Relaxed point defects in Zr6CN (P-31c)

Each is one defect in a periodic cell, named by the atoms that it adds and removes. Nearby atoms may have rearranged, and its site needn't be the most stable one. Unless it was free, the lattice is the bulk crystal's, which may come from another functional.

One N vacancy (C6N5Zr36), relaxed in r2SCAN:
47
Lattice="-8.5726 -4.9494 0 8.5726 -4.9494 0 17.1453 0 10.5899" pbc="T T T"
N 2.858 -4.949 0.005
Zr 4.848 -8.261 1.312
Zr 7.574 -6.577 1.323
Zr 1.862 -6.529 1.301
Zr -1.006 -5.017 1.312
Zr 4.723 -5.021 1.301
Zr 10.482 -5.001 1.323
Zr 1.987 -3.298 1.301
Zr 7.663 -3.271 1.323
Zr 4.73 -1.57 1.312
C 0.005 -6.598 2.643
C 5.712 -6.596 2.643
C 2.856 -1.654 2.643
Zr 6.578 -8.253 3.988
Zr 3.855 -6.517 3.981
Zr 9.565 -6.523 3.981
Zr 1.001 -5.029 3.981
Zr 6.714 -5.022 3.981
Zr 12.431 -5.025 3.988
Zr 3.717 -3.302 3.981
Zr 9.439 -3.303 3.981
Zr 6.709 -1.57 3.988
N 2.858 -4.949 5.287
N 8.573 -4.949 5.295
N 14.288 -4.949 5.303
Zr 10.436 -8.328 6.601
Zr 7.706 -6.595 6.609
Zr 13.429 -6.597 6.609
Zr 4.715 -4.874 6.601
Zr 10.431 -4.877 6.609
Zr 16.144 -4.869 6.609
Zr 7.58 -3.376 6.609
Zr 13.29 -3.382 6.609
Zr 10.567 -1.646 6.601
C 14.289 -8.244 7.947
C 11.433 -3.303 7.947
C 17.141 -3.3 7.947
Zr 12.415 -8.329 9.278
Zr 9.483 -6.628 9.267
Zr 15.158 -6.601 9.289
Zr 6.664 -4.898 9.267
Zr 12.422 -4.877 9.289
Zr 18.151 -4.882 9.278
Zr 15.283 -3.37 9.289
Zr 9.572 -3.322 9.267
Zr 12.297 -1.638 9.278
N 14.288 -4.949 10.585
